Relaxed structures from a DFT study of a regular In-O bond near the interface of amorphous HfO2 on amorphous InGaZn4O7

They can include metastable forms and reference structures, such as a clean host or a free molecule. Learned potentials proposed many of the starting structures, and made any amorphous part.

A reaction's end (Ga11H2Hf40In11O158Zn44), relaxed in r2SCAN:
266
Lattice="11 0 0 0 11 0 0 0 26.5684" pbc="T T T"
H 8.445 2.399 0.316
O 2.945 6.469 0.579
O 10.957 7.099 0.587
In 1.509 2.531 0.86
O 9.612 9.461 0.947
O 6.564 8.91 1.031
O 1.825 10.024 1.095
Zn 10.998 10.825 1.104
O 7.942 2.38 1.15
Zn 7.327 7.117 1.183
Zn 5.936 2.131 1.279
O 5.569 0.243 1.38
O 1.292 4.5 1.422
O 6.164 5.55 1.379
Zn 2.758 8.381 1.392
Zn 3.492 0.131 1.811
In 7.783 10.436 1.783
Zn 4.369 5.972 1.936
O 10.913 1.61 2.002
Zn 10.13 7.92 2.233
O 2.728 1.838 2.395
Ga 9.269 2.326 2.692
Zn 7.064 4.423 2.705
O 5.627 3.157 2.85
O 8.41 7.215 2.829
O 4.019 7.724 2.787
Zn 5.424 8.934 2.776
O 9.021 4.118 2.857
O 8.433 0.749 3.185
Zn 1.44 5.146 3.202
O 3.463 5.357 3.579
Zn 1.012 1.807 3.72
In 3.776 3.181 3.721
O 0.146 6.536 3.668
O 6.854 9.735 3.733
O 4.069 10.461 3.703
O 10.235 9.188 3.936
In 9.097 5.72 4.214
Zn 5.77 0.253 4.386
O 1.765 3.522 4.389
Zn 9.744 0.065 4.502
O 10.204 1.968 4.612
Ga 3.54 6.955 4.642
O 2.205 8.368 4.583
Zn 8.224 8.691 4.58
O 7.133 4.885 4.67
Ga 0.412 8.015 4.773
O 1.531 0.363 5.035
Ga 2.862 10.051 5.032
O 4.966 2.001 5.087
Zn 6.348 3.329 5.387
O 5.074 7.397 5.584
O 8.296 7.179 5.744
Zn 1.107 4.649 5.895
O 10.125 4.985 5.936
Zn 9.628 3.077 6.098
Zn 6.52 6.136 6.078
O 8.85 10.358 6.095
O 2.454 6.089 6.215
O 6.011 10.848 6.387
Ga 1.209 1.342 6.568
O 0.133 7.935 6.585
O 7.79 2.418 6.709
Zn 5.397 8.964 6.692
Zn 4.672 1.268 6.827
O 3.393 9.573 6.795
Ga 7.686 0.509 6.932
O 5.378 4.508 6.862
O 0.563 3.008 6.954
Zn 10.217 9.586 7.297
In 9.512 6.569 7.37
O 2.854 1.175 7.461
Zn 3.741 5.273 7.496
Zn 2.012 7.663 7.52
O 0.131 0.3 7.662
O 7.683 5.493 8.004
O 6.376 8.32 8.307
In 6.646 3.627 8.363
Ga 2.71 10.481 8.42
O 5.268 2.03 8.528
O 7.723 0.272 8.746
Zn 0.676 3.886 8.722
O 9.445 8.415 8.731
O 10.749 5.586 8.766
O 3.516 6.899 8.811
O 1.539 9.094 8.808
O 2.643 4.165 8.899
Zn 3.322 2.356 9.206
Ga 0.266 0.928 9.399
Zn 4.663 8.366 9.393
Zn 5.777 0.547 9.635
In 6.759 6.441 9.595
O 4.23 10.257 9.571
O 10.694 2.594 9.807
In 7.74 9.341 9.771
O 2.052 0.761 9.852
O 5.363 4.901 10.04
In 10.995 8.956 10.262
Zn 8.304 1.345 10.421
O 7.394 3.109 10.395
In 3.319 5.524 10.444
O 10.139 10.884 10.369
Ga 10.316 5.92 10.491
O 6.076 8 10.819
O 8.458 6.117 10.883
O 4.085 2.093 11.043
O 0.565 7.134 11.069
O 6.937 10.977 11.099
Zn 5.591 3.35 11.332
O 8.962 8.868 11.482
In 3.341 10.978 11.51
Zn 8.443 4.252 11.611
O 10.444 4.54 11.731
Zn 10.793 2.606 11.76
O 1.602 9.791 11.926
O 2.31 4.596 12.077
O 3.73 6.897 12.088
Zn 2.078 7.952 12.168
Zn 9.448 10.609 12.239
O 9.109 1.582 12.297
Zn 2.755 2.662 12.388
Zn 8.322 7.391 12.522
Ga 5.197 7.951 12.521
O 4.731 9.733 12.573
Zn 6.404 10.769 12.942
O 1.035 1.806 12.977
Zn 0.608 5.417 13.069
O 5.158 3.995 13.158
O 6.563 7.044 13.398
O 3.734 0.923 13.467
O 8.19 4.088 13.542
Zn 3.504 5.1 13.616
Zn 1.059 10.85 13.679
O 6.555 1.599 13.796
O 1.405 7.1 13.768
Ga 8.284 2.253 13.857
Zn 6.489 5.096 13.926
O 9.556 6.655 13.856
O 10.219 9.959 13.896
Zn 10.755 8.102 14.321
O 7.171 9.598 14.315
O 2.962 3.194 14.387
O 10.947 4.245 14.628
Zn 4.093 10.252 14.591
Hf 4.817 2.223 14.676
O 4.536 8.217 14.742
O 2.191 9.719 14.874
Hf 1.149 2.669 14.986
O 9.315 1.512 15.193
Hf 9.267 5.227 15.278
O 3.118 5.743 15.439
Hf 2.601 7.702 15.394
Hf 8.77 10.297 15.407
Hf 6.526 7.845 15.522
O 0.978 0.842 15.63
O 7.246 5.879 15.577
O 4.787 0.688 16.037
O 5.099 3.759 16.049
O 0.663 7.923 16.143
O 8.486 8.317 16.111
O 8.177 3.742 16.213
O 7.572 0.425 16.61
O 10.266 9.961 16.683
O 1.862 3.269 16.811
Hf 1.322 10.23 16.858
O 5.391 6.561 17.017
O 5.899 9.091 17.047
Hf 3.382 4.624 17.127
O 9.777 5.977 17.057
Hf 8.749 2.069 17.218
O 2.92 8.752 17.164
Hf 6.592 4.706 17.343
Hf 10.14 7.955 17.48
Hf 5.846 0.057 17.686
O 10.269 3.472 18.036
O 1.951 0.627 18.119
Hf 4.478 7.929 18.175
O 10.14 0.999 18.327
O 7.255 2.852 18.333
O 2.965 6.223 18.339
Hf 0.92 2.243 18.516
O 4.89 4.274 18.501
O 7.689 5.835 18.735
O 0.443 9.259 18.663
O 8.776 8.633 18.903
O 4.685 9.893 18.994
O 7.441 0.257 19.09
Hf 9.595 5.081 19.133
O 5.096 1.497 19.249
O 2.306 3.787 19.199
O 0.171 6.645 19.171
Hf 9.314 10.589 19.595
O 5.578 7.368 19.832
Hf 4.166 3.235 20.082
Hf 1.793 5.66 20.051
Hf 7.645 7.573 20.195
Hf 7.203 2.01 20.335
O 8.664 3.614 20.375
O 0.658 1.951 20.522
Hf 1.108 8.888 20.454
Hf 4.383 0.004 20.606
O 10.949 4.619 20.727
O 2.68 7.541 20.679
O 2.429 10.353 20.78
O 8.966 1.132 20.875
O 8.973 6.346 20.917
O 5.884 3.474 21.094
O 10.84 10.372 21.066
O 3.358 1.709 21.235
O 3.471 4.912 21.246
O 8.338 9.459 21.244
O 6.159 0.549 21.543
Hf 10.063 2.742 21.525
Hf 4.65 7.369 21.681
O 4.823 9.403 21.823
Hf 1.617 0.81 22.019
O 10.947 7.953 22.021
O 6.753 7.829 22.107
O 1.345 5.871 22.329
Hf 10.171 5.888 22.463
Hf 6.761 9.882 22.539
O 7.755 2.566 22.659
O 5.562 5.901 22.768
O 1.566 2.997 22.898
Hf 10.001 9.887 22.94
O 10.782 1.134 23.038
Hf 6.394 4.122 22.973
Hf 2.76 4.491 23.126
O 1.328 9.754 23.14
O 10.198 3.937 23.197
O 3.546 7.562 23.389
O 8.193 5.53 23.451
Hf 1.507 7.682 23.454
O 8.285 10.921 23.469
O 4.504 3.455 23.621
O 8.845 8.322 23.811
O 2.566 0.799 23.892
Hf 7.109 7.148 24.154
Hf 7.676 1.566 24.431
O 6.167 9.039 24.427
O 10.901 6.733 24.456
Hf 0.305 2.522 24.581
O 5.724 0.87 24.685
O 2.413 5.721 24.732
O 7.023 3.616 24.942
Zn 8.979 4.273 24.907
O 10.636 9.814 24.945
Hf 3.987 1.976 25.024
O 9.347 2.192 25.232
Hf 1.795 10.426 25.244
O 5.603 6.279 25.336
O 1.952 8.357 25.324
Hf 3.842 7.186 25.425
O 2.197 3.054 25.474
O 10.801 4.224 25.725
Hf 9.868 8.103 25.711
H 8.449 10.502 25.866
O 0.717 0.986 26.043
O 8.171 7.059 25.964
O 3.613 0.232 26.119
Hf 5.565 10.199 26.117
O 7.679 0.01 26.157
Zn 5.883 4.55 26.27
Hf 1.066 5.653 26.361
O 4.25 8.754 26.529
O 4.761 2.995 26.555

A reaction's end (Ga11H2Hf40In11O158Zn44), relaxed in r2SCAN:
266
Lattice="11 0 0 0 11 0 0 0 26.5684" pbc="T T T"
H 9.203 2.4 0.021
O 4.349 8.607 0.07
O 10.947 7.046 0.538
O 2.954 6.41 0.622
H 7.976 1.783 0.671
In 1.653 2.451 0.85
O 9.72 9.43 0.84
O 8.623 2.506 0.852
O 6.713 8.902 0.899
Zn 7.339 7.05 1.119
Zn 0.114 10.776 1.076
O 6.186 5.473 1.337
Zn 5.154 1.804 1.427
Zn 2.81 8.296 1.391
O 1.833 9.913 1.43
O 1.303 4.413 1.451
O 5.125 10.914 1.503
In 7.948 10.372 1.626
Zn 4.437 5.992 1.953
O 0.126 1.557 2.058
Zn 10.184 7.876 2.182
Zn 3.256 10.907 2.249
O 2.942 1.862 2.39
Zn 5.459 9.068 2.539
Ga 9.496 2.335 2.713
O 5.581 3.101 2.698
Zn 7.048 4.311 2.68
O 8.434 7.189 2.772
O 4.146 7.748 2.833
O 8.993 4.072 2.871
O 8.537 0.776 2.967
Zn 1.487 5.129 3.2
O 3.498 5.378 3.595
O 6.916 9.781 3.618
O 0.159 6.502 3.652
Zn 1.099 1.786 3.79
In 3.848 3.239 3.826
O 10.215 9.152 3.89
O 4.056 10.474 4.005
In 9.087 5.694 4.189
Zn 9.687 0.039 4.43
Zn 5.821 0.183 4.434
O 1.818 3.506 4.428
Zn 8.188 8.595 4.415
O 10.209 1.965 4.576
O 7.086 4.885 4.617
Ga 3.599 7.004 4.624
O 2.203 8.348 4.6
Ga 0.402 7.995 4.75
O 1.478 0.32 5.097
O 5.078 2.023 5.09
Ga 2.804 10.001 5.209
Zn 6.443 3.336 5.475
O 8.297 7.17 5.695
O 5.075 7.383 5.667
Zn 1.111 4.664 5.913
O 10.12 4.977 5.921
Zn 9.651 3.063 6.097
Zn 6.531 6.126 6.085
O 8.875 10.429 6.083
O 2.447 6.086 6.235
O 6.022 10.836 6.427
Ga 1.207 1.327 6.621
O 0.123 7.948 6.569
O 7.822 2.432 6.741
Zn 5.407 8.959 6.735
Zn 4.689 1.286 6.816
O 5.38 4.496 6.874
O 3.349 9.467 6.922
Ga 7.702 0.521 6.958
O 0.558 2.999 6.955
Zn 10.198 9.592 7.278
In 9.508 6.581 7.35
O 2.876 1.129 7.458
Zn 3.746 5.292 7.493
Zn 2.03 7.679 7.525
O 0.14 0.283 7.706
O 7.664 5.522 7.988
O 6.375 8.333 8.348
In 6.627 3.654 8.411
O 5.271 2.03 8.528
Ga 2.689 10.463 8.488
Zn 0.673 3.889 8.728
O 9.426 8.421 8.717
O 7.728 0.284 8.767
O 10.726 5.58 8.758
O 3.525 6.895 8.832
O 2.64 4.154 8.895
O 1.519 9.07 8.862
Zn 3.33 2.354 9.209
Ga 0.255 0.926 9.434
Zn 4.652 8.366 9.438
In 6.754 6.46 9.606
O 4.224 10.258 9.614
Zn 5.762 0.558 9.656
O 10.686 2.598 9.81
In 7.73 9.35 9.784
O 2.049 0.773 9.866
O 5.368 4.898 10.036
In 10.96 8.94 10.272
Zn 8.295 1.356 10.43
O 7.391 3.119 10.413
In 3.315 5.516 10.445
O 10.124 10.879 10.387
Ga 10.299 5.913 10.486
O 8.445 6.119 10.886
O 6.061 7.996 10.854
O 4.092 2.094 11.043
O 0.539 7.124 11.088
O 6.929 10.98 11.107
Zn 5.59 3.354 11.351
O 8.947 8.858 11.485
In 3.331 10.978 11.534
Zn 8.428 4.266 11.639
O 10.428 4.544 11.736
Zn 10.779 2.618 11.765
O 1.592 9.793 11.938
O 2.296 4.592 12.069
O 3.715 6.888 12.097
Zn 2.065 7.952 12.169
Zn 9.427 10.613 12.237
O 9.097 1.591 12.298
Zn 2.751 2.666 12.383
Zn 8.303 7.387 12.54
Ga 5.176 7.943 12.558
O 4.717 9.731 12.594
Zn 6.387 10.767 12.945
O 1.028 1.816 12.966
Zn 0.588 5.432 13.069
O 5.149 4 13.16
O 6.547 7.019 13.413
O 3.712 0.93 13.463
O 8.183 4.094 13.564
Zn 3.495 5.116 13.599
Zn 1.048 10.85 13.68
O 6.544 1.602 13.785
O 1.391 7.107 13.774
Ga 8.274 2.26 13.86
O 9.54 6.657 13.879
O 10.206 9.96 13.877
Zn 6.481 5.079 13.965
Zn 10.745 8.109 14.318
O 7.161 9.571 14.286
O 2.955 3.202 14.387
O 10.937 4.258 14.632
Zn 4.078 10.249 14.598
Hf 4.806 2.223 14.668
O 4.515 8.199 14.732
O 2.181 9.715 14.883
Hf 1.138 2.677 14.968
O 9.311 1.513 15.185
Hf 9.274 5.239 15.322
O 3.111 5.744 15.422
Hf 2.578 7.7 15.411
Hf 8.742 10.309 15.37
Hf 6.505 7.83 15.522
O 0.973 0.847 15.602
O 7.255 5.878 15.605
O 4.762 0.677 16.018
O 5.106 3.754 16.033
O 0.64 7.924 16.149
O 8.463 8.328 16.113
O 8.188 3.744 16.228
O 7.529 0.442 16.545
O 10.243 9.978 16.625
O 1.837 3.291 16.799
Hf 1.303 10.253 16.854
O 5.37 6.544 17.011
O 5.87 9.08 17.014
Hf 3.386 4.615 17.098
O 9.801 5.998 17.111
Hf 8.723 2.05 17.217
O 2.89 8.752 17.187
Hf 6.591 4.696 17.362
Hf 10.095 8.003 17.457
Hf 5.835 0.047 17.66
O 1.946 0.662 18.082
O 10.245 3.487 18.052
Hf 4.457 7.904 18.179
O 10.144 1.004 18.289
O 7.235 2.843 18.329
O 2.954 6.199 18.3
Hf 0.906 2.271 18.49
O 4.875 4.246 18.492
O 0.331 9.354 18.641
O 7.673 5.811 18.744
O 8.742 8.635 18.91
O 7.478 0.261 19.01
O 4.716 9.855 18.97
O 5.078 1.463 19.21
O 2.302 3.763 19.212
Hf 9.566 5.083 19.165
O 0.249 6.792 19.291
Hf 9.345 10.578 19.558
O 5.598 7.368 19.819
Hf 4.168 3.198 20.07
Hf 1.823 5.643 20.055
Hf 7.636 7.612 20.242
Hf 7.194 1.959 20.312
O 8.637 3.608 20.376
Hf 1.056 8.751 20.372
O 0.625 1.954 20.494
O 2.728 7.534 20.604
O 2.384 10.28 20.591
Hf 4.346 10.941 20.563
O 10.938 4.629 20.714
O 8.972 1.097 20.841
O 8.968 6.36 20.924
O 10.857 10.316 21.044
O 5.883 3.4 21.085
O 3.324 1.641 21.19
O 3.541 4.965 21.188
O 8.321 9.476 21.275
O 6.152 0.483 21.442
Hf 10.023 2.715 21.534
Hf 4.656 7.327 21.659
Hf 1.563 0.699 21.845
O 4.722 9.392 21.87
O 10.932 7.954 22.045
O 6.705 7.892 22.122
O 1.372 5.904 22.293
Hf 10.194 5.868 22.455
Hf 6.639 9.931 22.632
O 7.798 2.487 22.664
O 5.676 5.851 22.678
O 10.806 1.117 22.947
O 1.657 3.175 22.9
Hf 6.483 4.046 22.95
Hf 9.898 9.831 22.854
O 1.565 9.7 23.022
Hf 2.872 4.611 23.114
O 10.248 3.909 23.18
O 8.227 5.457 23.428
O 3.542 7.311 23.36
Hf 1.508 7.674 23.46
O 8.262 10.842 23.541
O 4.564 3.44 23.57
O 2.356 0.945 23.78
O 8.815 8.24 23.778
Hf 7.087 7.059 24.109
O 5.705 0.643 24.301
O 10.92 6.687 24.444
Hf 0.471 2.452 24.492
O 6.093 8.911 24.471
Hf 7.681 1.466 24.552
Hf 4.007 1.854 24.785
Zn 9.056 4.175 24.849
O 2.405 5.658 24.808
O 10.739 9.66 24.753
O 7.096 3.527 24.94
Hf 1.805 10.399 25.027
O 9.483 2.069 25.11
O 5.587 6.12 25.279
O 2.083 8.373 25.293
O 2.309 2.938 25.504
Hf 3.872 7.122 25.452
O 10.878 4.104 25.709
Hf 9.841 8.062 25.651
O 3.638 0.03 25.775
O 8.177 6.958 25.911
O 0.789 0.872 26.04
Hf 5.542 10.171 26.068
Zn 5.904 4.39 26.268
O 7.284 0.431 26.399
O 4.87 2.725 26.367
Hf 1.063 5.566 26.388

A reaction's end (Ga11H2Hf40In11O158Zn44), relaxed in HSE06:
266
Lattice="11 0 0 0 11 0 0 0 26.5684" pbc="T T T"
H 9.202 2.417 0.008
O 4.349 8.631 0.06
O 10.943 7.064 0.529
O 2.95 6.438 0.612
H 7.987 1.789 0.658
O 8.629 2.512 0.838
O 9.718 9.445 0.836
In 1.64 2.473 0.851
O 6.71 8.921 0.899
Zn 7.334 7.06 1.105
Zn 0.125 10.79 1.076
O 6.171 5.49 1.333
Zn 5.121 1.839 1.418
O 1.304 4.434 1.436
Zn 2.815 8.322 1.379
O 1.83 9.929 1.468
O 5.114 10.938 1.49
In 7.948 10.383 1.601
Zn 4.427 6.024 1.956
O 0.131 1.585 2.06
Zn 10.18 7.881 2.181
Zn 3.251 10.943 2.261
O 2.953 1.899 2.362
Zn 5.454 9.103 2.53
Ga 9.489 2.346 2.702
O 5.566 3.113 2.708
Zn 7.025 4.33 2.684
O 8.436 7.177 2.766
O 4.14 7.778 2.838
O 8.549 0.776 2.929
O 8.973 4.075 2.87
Zn 1.49 5.148 3.184
O 3.496 5.402 3.602
O 6.918 9.799 3.614
O 0.154 6.51 3.663
Zn 1.07 1.816 3.809
In 3.837 3.256 3.819
O 10.202 9.153 3.898
O 4.044 10.494 4.016
In 9.083 5.687 4.188
Zn 9.643 0.048 4.422
O 1.818 3.529 4.414
Zn 8.177 8.566 4.366
Zn 5.806 0.186 4.452
O 10.182 1.979 4.564
O 7.084 4.895 4.62
Ga 3.597 7.029 4.622
O 2.192 8.362 4.626
Ga 0.39 8.002 4.757
O 1.491 0.359 5.111
O 5.053 2.063 5.1
Ga 2.793 10.019 5.217
Zn 6.429 3.361 5.501
O 8.296 7.17 5.688
O 5.067 7.41 5.667
Zn 1.106 4.676 5.908
O 10.112 4.988 5.918
Zn 9.649 3.071 6.097
Zn 6.521 6.147 6.07
O 8.878 10.492 6.104
O 2.442 6.096 6.248
O 6.018 10.866 6.436
Ga 1.218 1.338 6.646
O 0.104 7.959 6.571
Zn 4.685 1.32 6.826
O 7.812 2.459 6.76
Zn 5.393 8.98 6.756
O 5.39 4.533 6.901
O 3.341 9.496 6.93
Ga 7.689 0.555 6.978
O 0.559 3.009 6.955
In 9.498 6.588 7.345
Zn 10.179 9.612 7.27
O 2.879 1.143 7.481
Zn 3.741 5.315 7.514
Zn 2.025 7.692 7.532
O 0.168 0.282 7.727
O 7.67 5.542 8.022
In 6.624 3.686 8.428
O 6.361 8.353 8.371
O 5.279 2.061 8.538
Ga 2.683 10.476 8.506
Zn 0.667 3.908 8.733
O 9.404 8.439 8.709
O 7.718 0.295 8.78
O 10.708 5.598 8.763
O 2.637 4.173 8.923
O 3.52 6.907 8.853
O 1.521 9.078 8.878
Zn 3.332 2.37 9.225
Ga 0.269 0.932 9.45
Zn 4.644 8.377 9.469
In 6.757 6.48 9.621
O 4.216 10.272 9.631
Zn 5.749 0.571 9.655
O 10.705 2.602 9.817
In 7.714 9.37 9.789
O 2.057 0.783 9.88
O 5.372 4.927 10.052
In 10.928 8.944 10.233
Zn 8.272 1.376 10.446
O 7.384 3.145 10.42
O 10.142 10.881 10.393
In 3.327 5.534 10.46
Ga 10.287 5.935 10.488
O 8.44 6.134 10.896
O 6.068 8.006 10.865
O 4.091 2.106 11.056
O 0.501 7.165 11.09
O 6.922 10.997 11.109
Zn 5.58 3.373 11.36
O 8.928 8.876 11.471
Zn 8.434 4.286 11.645
In 3.336 10.995 11.551
O 10.433 4.567 11.731
Zn 10.774 2.636 11.77
O 1.611 9.837 11.97
O 2.312 4.624 12.084
O 3.703 6.943 12.063
Zn 2.04 7.982 12.163
Zn 9.437 10.618 12.231
O 9.094 1.608 12.301
Zn 2.755 2.691 12.398
Zn 8.297 7.408 12.544
Ga 5.167 7.965 12.56
O 4.718 9.752 12.606
Zn 6.378 10.792 12.949
O 1.029 1.854 12.977
Zn 0.576 5.455 13.082
O 5.149 4.023 13.174
O 6.534 7.045 13.424
O 3.725 0.953 13.47
O 8.184 4.111 13.57
Zn 3.49 5.117 13.629
Zn 1.046 10.87 13.693
O 6.545 1.625 13.791
O 1.388 7.135 13.778
Ga 8.271 2.279 13.858
O 9.534 6.676 13.891
O 10.194 9.982 13.882
Zn 6.49 5.102 13.973
Zn 10.739 8.13 14.328
O 7.161 9.598 14.296
O 2.957 3.213 14.408
O 10.93 4.28 14.645
Zn 4.071 10.269 14.613
Hf 4.808 2.243 14.677
O 4.505 8.215 14.744
O 2.179 9.74 14.911
Hf 1.132 2.698 14.974
O 9.29 1.538 15.191
Hf 9.27 5.266 15.342
O 3.097 5.767 15.439
Hf 2.568 7.723 15.419
Hf 8.736 10.335 15.379
Hf 6.501 7.856 15.524
O 0.96 0.871 15.604
O 7.257 5.905 15.614
O 4.769 0.703 16.025
O 5.101 3.781 16.041
O 8.462 8.355 16.116
O 8.181 3.777 16.242
O 0.633 7.949 16.156
O 7.532 0.463 16.563
O 10.24 10.001 16.624
O 1.823 3.314 16.804
Hf 1.295 10.276 16.86
O 5.375 6.567 17.017
O 5.865 9.103 17.015
Hf 3.377 4.629 17.108
O 9.802 6.027 17.132
Hf 8.719 2.079 17.221
O 2.882 8.763 17.199
Hf 6.58 4.719 17.368
Hf 10.085 8.037 17.459
Hf 5.837 0.069 17.668
O 1.934 0.691 18.078
O 10.237 3.506 18.05
Hf 4.461 7.928 18.176
O 10.131 1.03 18.295
O 7.229 2.86 18.331
O 2.958 6.215 18.307
Hf 0.898 2.296 18.492
O 4.868 4.258 18.494
O 0.312 9.389 18.642
O 7.665 5.829 18.755
O 8.737 8.657 18.915
O 7.471 0.276 19.023
O 4.718 9.875 18.969
O 5.075 1.477 19.216
O 2.304 3.783 19.202
Hf 9.545 5.09 19.175
O 0.282 6.849 19.323
Hf 9.341 10.6 19.561
O 5.601 7.4 19.822
Hf 4.162 3.213 20.073
Hf 1.833 5.668 20.052
Hf 7.636 7.632 20.245
Hf 7.186 1.972 20.315
O 8.634 3.62 20.374
Hf 1.048 8.757 20.363
O 0.622 1.976 20.496
O 2.732 7.554 20.611
O 2.383 10.29 20.585
Hf 4.341 10.956 20.561
O 10.935 4.652 20.702
O 8.967 1.114 20.843
O 8.975 6.38 20.914
O 10.854 10.327 21.043
O 5.877 3.414 21.083
O 3.315 1.65 21.182
O 3.535 4.975 21.181
O 8.322 9.494 21.279
O 6.142 0.5 21.444
Hf 10.019 2.726 21.534
Hf 4.658 7.36 21.659
Hf 1.557 0.704 21.833
O 4.723 9.414 21.875
O 10.93 7.977 22.05
O 6.704 7.917 22.121
O 1.37 5.93 22.288
Hf 10.203 5.883 22.441
Hf 6.636 9.954 22.636
O 7.79 2.506 22.658
O 5.675 5.876 22.67
Hf 9.889 9.844 22.848
O 10.81 1.145 22.938
O 1.668 3.219 22.926
Hf 6.483 4.071 22.941
O 1.572 9.721 23.013
Hf 2.883 4.651 23.111
O 10.248 3.93 23.164
O 8.228 5.483 23.415
O 3.534 7.312 23.353
Hf 1.504 7.698 23.456
O 8.26 10.863 23.54
O 4.563 3.469 23.568
O 2.346 0.971 23.768
O 8.81 8.268 23.781
Hf 7.089 7.081 24.104
O 5.709 0.664 24.3
O 10.922 6.71 24.438
Hf 7.679 1.49 24.546
Hf 0.48 2.473 24.487
O 6.091 8.932 24.466
O 10.749 9.665 24.738
Hf 4.001 1.878 24.775
Zn 9.062 4.189 24.83
O 2.408 5.681 24.811
O 7.098 3.551 24.922
Hf 1.806 10.424 25.006
O 9.482 2.1 25.097
O 5.585 6.149 25.271
O 2.093 8.401 25.278
Hf 3.869 7.147 25.446
O 2.312 2.938 25.52
Hf 9.841 8.08 25.644
O 3.638 0.048 25.748
O 10.889 4.123 25.695
O 8.18 6.976 25.902
O 0.789 0.883 26.034
Hf 5.54 10.195 26.065
O 4.881 2.742 26.345
Zn 5.901 4.414 26.251
O 7.288 0.446 26.392
Hf 1.062 5.587 26.378
